Relaxed structures: P-3m1 ZrTe2(0001) on C2/c BiO2(11-1)

10 cells of ZrTe2(0001) on 3 of BiO2(11-1), with [11-20] along [011]; the film is strained by +2.2% and −4.9% in the plane and +1.2% along its normal. The learned potential PET-MAD placed the film on the substrate, for up to three pairs of terminations. DFT then relaxed up to 6 Å on each side of the interface, with the rest of the substrate held and the rest of the film rigid, and the same atoms of each slab alone.

The interface (60 Bi, 120 O, 40 Te and 20 Zr atoms), relaxed in r2SCAN+rVV10:
240
Lattice="3.622 6.6709 0 -16.4675 6.6709 0 0 0 46.08" pbc="T T F"
O -2.739 3.484 6.999
O -12.51 10.155 6.999
O -5.814 10.155 6.999
Bi -7.313 3.845 7.186
Bi -0.617 3.845 7.186
Bi -10.387 10.516 7.186
O -14.053 5.941 7.396
O -7.357 5.942 7.396
O -0.66 5.941 7.396
O -5.505 3.727 8.752
O 1.191 3.727 8.752
O -8.58 10.397 8.752
Bi -3.445 3.611 8.918
O -9.983 5.747 8.856
O -3.286 5.747 8.856
Bi -13.216 10.282 8.918
Bi -6.52 10.282 8.918
O -13.057 12.418 8.856
Bi -14.868 6.78 9.069
Bi -8.172 6.78 9.069
Bi -1.475 6.78 9.069
O -8.001 3.583 9.178
O -1.305 3.583 9.178
O -11.076 10.254 9.178
O -3.545 1.493 9.273
O -13.316 8.164 9.273
O -6.619 8.164 9.273
O 0.214 1.305 10.034
O -9.557 7.976 10.034
O -2.861 7.976 10.034
O -14.163 5.838 10.737
O -7.467 5.838 10.737
O -0.77 5.838 10.737
Bi -6.531 3.35 10.788
Bi 0.166 3.35 10.788
Bi -9.605 10.021 10.788
Bi -11.347 6.756 10.864
Bi -4.651 6.756 10.864
Bi 2.046 6.756 10.864
O -3.797 4.09 10.973
O -13.568 10.761 10.973
O -6.872 10.761 10.973
O -1.654 2.141 11.588
O -11.425 8.812 11.588
O -4.728 8.812 11.588
O -14.546 8.529 12.365
O -7.849 8.529 12.365
O -1.153 8.529 12.365
O -10.04 6.521 12.622
O -3.343 6.521 12.622
O 3.353 6.521 12.622
Bi -3.076 3.129 12.736
Bi -14.659 6.465 12.736
Bi -7.962 6.465 12.736
Bi -1.266 6.465 12.736
Bi -12.848 9.8 12.736
Bi -6.151 9.8 12.736
O -12.581 6.409 12.851
O -5.885 6.409 12.851
O 0.812 6.409 12.851
O -8.071 4.383 13.094
O -1.375 4.383 13.094
O -11.145 11.054 13.094
O -4.496 4.149 13.867
O 2.2 4.149 13.867
O -7.571 10.82 13.867
O -2.447 2.13 14.49
O -12.218 8.8 14.49
O -5.522 8.8 14.49
Bi -11.247 6.215 14.568
Bi -4.551 6.215 14.568
Bi 2.146 6.215 14.568
Bi -6.307 2.961 14.673
Bi 0.39 2.961 14.673
Bi -9.381 9.632 14.673
O -15.107 7.047 14.751
O -8.41 7.047 14.751
O -1.714 7.047 14.751
O -6.361 5.027 15.374
O 0.335 5.027 15.374
O -9.436 11.698 15.374
O -9.483 4.793 16.147
O -2.787 4.793 16.147
O -12.558 11.464 16.147
O -4.973 2.768 16.39
O -14.744 9.439 16.39
O -8.047 9.439 16.39
Bi -2.896 2.712 16.504
Bi -14.477 6.047 16.504
Bi -7.781 6.047 16.504
Bi -1.085 6.047 16.504
Bi -12.666 9.383 16.504
Bi -5.97 9.383 16.504
O -0.818 2.655 16.619
O -10.589 9.326 16.619
O -3.892 9.326 16.619
O -12.775 7.301 16.861
O -6.079 7.301 16.861
O 0.618 7.301 16.861
O -15.897 7.067 17.634
O -9.2 7.067 17.634
O -2.504 7.067 17.634
Bi 0.516 2.462 18.336
O -7.152 5.047 18.258
O -0.455 5.047 18.258
Bi -9.255 9.133 18.336
Bi -2.559 9.133 18.336
O -10.226 11.718 18.258
Bi -11.011 5.879 18.441
Bi -4.315 5.879 18.441
Bi 2.382 5.879 18.441
O -3.344 3.294 18.519
O -13.115 9.965 18.519
O -6.418 9.965 18.519
O -1.295 1.274 19.142
O -11.066 7.945 19.142
O -4.369 7.945 19.142
O -14.187 7.711 19.915
O -7.491 7.711 19.915
O -0.794 7.711 19.915
Bi -7.62 5.634 20.227
Bi -0.923 5.634 20.227
O -9.677 5.686 20.158
O -2.981 5.686 20.158
Bi -10.694 12.305 20.227
O -12.752 12.357 20.158
Bi -2.705 2.303 20.277
Bi -12.477 8.974 20.278
Bi -5.781 8.973 20.278
O -12.246 5.591 20.44
O -5.551 5.586 20.439
O 1.146 5.595 20.44
O -7.712 3.571 20.61
O -1.012 3.573 20.607
O -10.785 10.243 20.608
O -4.135 3.29 21.393
O -13.906 9.966 21.392
O -7.211 9.959 21.4
O -1.952 1.353 22.016
O -11.723 8.023 22.018
O -5.035 8.011 22.012
Bi 0.739 2.062 22.183
Bi -10.928 5.326 22.166
Bi -4.229 5.329 22.164
Bi 2.467 5.334 22.166
O -14.816 6.221 22.243
O -8.116 6.209 22.246
O -1.424 6.217 22.246
Bi -9.035 8.726 22.195
Bi -2.334 8.716 22.178
O -5.99 4.066 22.987
O 0.697 4.088 22.987
O -9.078 10.754 22.986
O -8.945 3.889 23.743
O -4.456 1.819 23.762
O -2.241 3.913 23.77
O -14.226 8.506 23.766
O -7.544 8.481 23.785
O -12.012 10.575 23.773
Bi -7.401 5.267 23.906
Bi -0.703 5.301 23.921
Bi -10.481 11.97 23.916
Bi -2.329 1.798 24.071
O -12.289 6.33 24.123
O -5.599 6.323 24.118
O 1.113 6.336 24.118
Bi -12.101 8.461 24.073
Bi -5.413 8.454 24.068
O -0.275 1.65 24.208
O -10.046 8.313 24.224
O -3.354 8.306 24.204
O -8.198 6.1 25.587
O -14.916 6.179 25.57
O -1.49 6.167 25.598
Bi -8.261 8.198 25.774
Bi -14.959 8.283 25.756
Bi -1.566 8.273 25.753
O -3.036 1.919 25.988
O -12.805 8.578 25.991
O -6.113 8.567 25.99
Te -8.426 3.531 28.694
Te -0.421 3.538 28.708
Te -4.403 3.55 28.745
Te -10.647 6.889 28.7
Te -6.605 6.866 28.736
Te 1.408 6.871 28.7
Te -12.829 10.203 28.733
Te -8.848 10.254 28.75
Te -14.65 6.841 28.8
Te -2.626 6.84 28.757
Zr -0.259 1.29 30.516
Zr -10.444 4.635 30.494
Zr -6.465 4.621 30.526
Zr 1.587 4.61 30.498
Zr -0.619 7.946 30.503
Zr -12.67 7.978 30.543
Zr -8.653 7.959 30.501
Zr -4.658 7.988 30.534
Zr -2.438 4.615 30.552
Zr -10.892 11.292 30.58
Te -2.283 2.369 32.323
Te -12.498 5.716 32.315
Te -8.501 5.73 32.313
Te -4.489 5.722 32.314
Te -0.456 5.712 32.311
Te -10.686 9.038 32.333
Te -2.664 9.05 32.312
Te -14.74 9.055 32.31
Te -6.696 9.07 32.306
Te -12.939 12.395 32.328
Te -8.329 3.465 35.513
Te -4.311 3.465 35.513
Te -0.293 3.465 35.513
Te -14.553 6.8 35.513
Te -10.536 6.8 35.513
Te -6.518 6.8 35.513
Te -2.5 6.8 35.513
Te 1.518 6.8 35.513
Te -12.742 10.136 35.513
Te -8.725 10.136 35.513
Zr -0.124 1.226 37.304
Zr -10.367 4.562 37.304
Zr -6.349 4.562 37.304
Zr -2.331 4.562 37.304
Zr 1.687 4.562 37.304
Zr -12.573 7.897 37.304
Zr -8.556 7.897 37.304
Zr -4.538 7.897 37.304
Zr -0.52 7.897 37.304
Zr -10.762 11.232 37.304
Te -2.163 2.31 39.101
Te -12.406 5.645 39.101
Te -8.388 5.645 39.101
Te -4.37 5.645 39.101
Te -0.353 5.645 39.101
Te -14.613 8.98 39.101
Te -10.595 8.98 39.101
Te -6.577 8.98 39.101
Te -2.559 8.98 39.101
Te -12.802 12.316 39.101

The strained slab of P-3m1 ZrTe2(0001) alone (40 Te and 20 Zr atoms), relaxed in r2SCAN+rVV10:
60
Lattice="3.622 6.6709 0 -16.4675 6.6709 0 0 0 24" pbc="T T F"
Te -8.437 3.536 6.787
Te -4.42 3.536 6.787
Te -0.401 3.536 6.788
Te -14.661 6.873 6.788
Te -10.645 6.873 6.789
Te -6.627 6.872 6.787
Te -2.608 6.872 6.788
Te 1.408 6.873 6.789
Te -12.851 10.207 6.788
Te -8.832 10.209 6.787
Zr -0.233 1.285 8.584
Zr -10.474 4.624 8.585
Zr -6.459 4.616 8.582
Zr -2.441 4.622 8.582
Zr 1.578 4.62 8.583
Zr -12.682 7.955 8.585
Zr -8.662 7.959 8.584
Zr -4.648 7.952 8.583
Zr -0.626 7.956 8.585
Zr -10.872 11.29 8.583
Te -2.276 2.384 10.376
Te -12.516 5.718 10.376
Te -8.498 5.715 10.372
Te -4.481 5.716 10.373
Te -0.462 5.716 10.375
Te -14.724 9.052 10.374
Te -10.704 9.053 10.373
Te -6.686 9.051 10.374
Te -2.67 9.053 10.373
Te -12.912 12.387 10.372
Te -8.316 3.461 13.625
Te -4.298 3.461 13.625
Te -0.28 3.461 13.625
Te -14.541 6.796 13.625
Te -10.523 6.796 13.625
Te -6.505 6.796 13.625
Te -2.487 6.796 13.625
Te 1.531 6.796 13.625
Te -12.73 10.132 13.625
Te -8.712 10.132 13.625
Zr -0.111 1.223 15.416
Zr -10.354 4.558 15.416
Zr -6.336 4.558 15.416
Zr -2.318 4.558 15.416
Zr 1.7 4.558 15.416
Zr -12.561 7.893 15.416
Zr -8.543 7.893 15.416
Zr -4.525 7.893 15.416
Zr -0.507 7.893 15.416
Zr -10.75 11.229 15.416
Te -2.151 2.306 17.213
Te -12.393 5.641 17.213
Te -8.375 5.641 17.213
Te -4.357 5.641 17.213
Te -0.34 5.641 17.213
Te -14.6 8.977 17.213
Te -10.582 8.977 17.213
Te -6.564 8.977 17.213
Te -2.547 8.977 17.213
Te -12.789 12.312 17.213
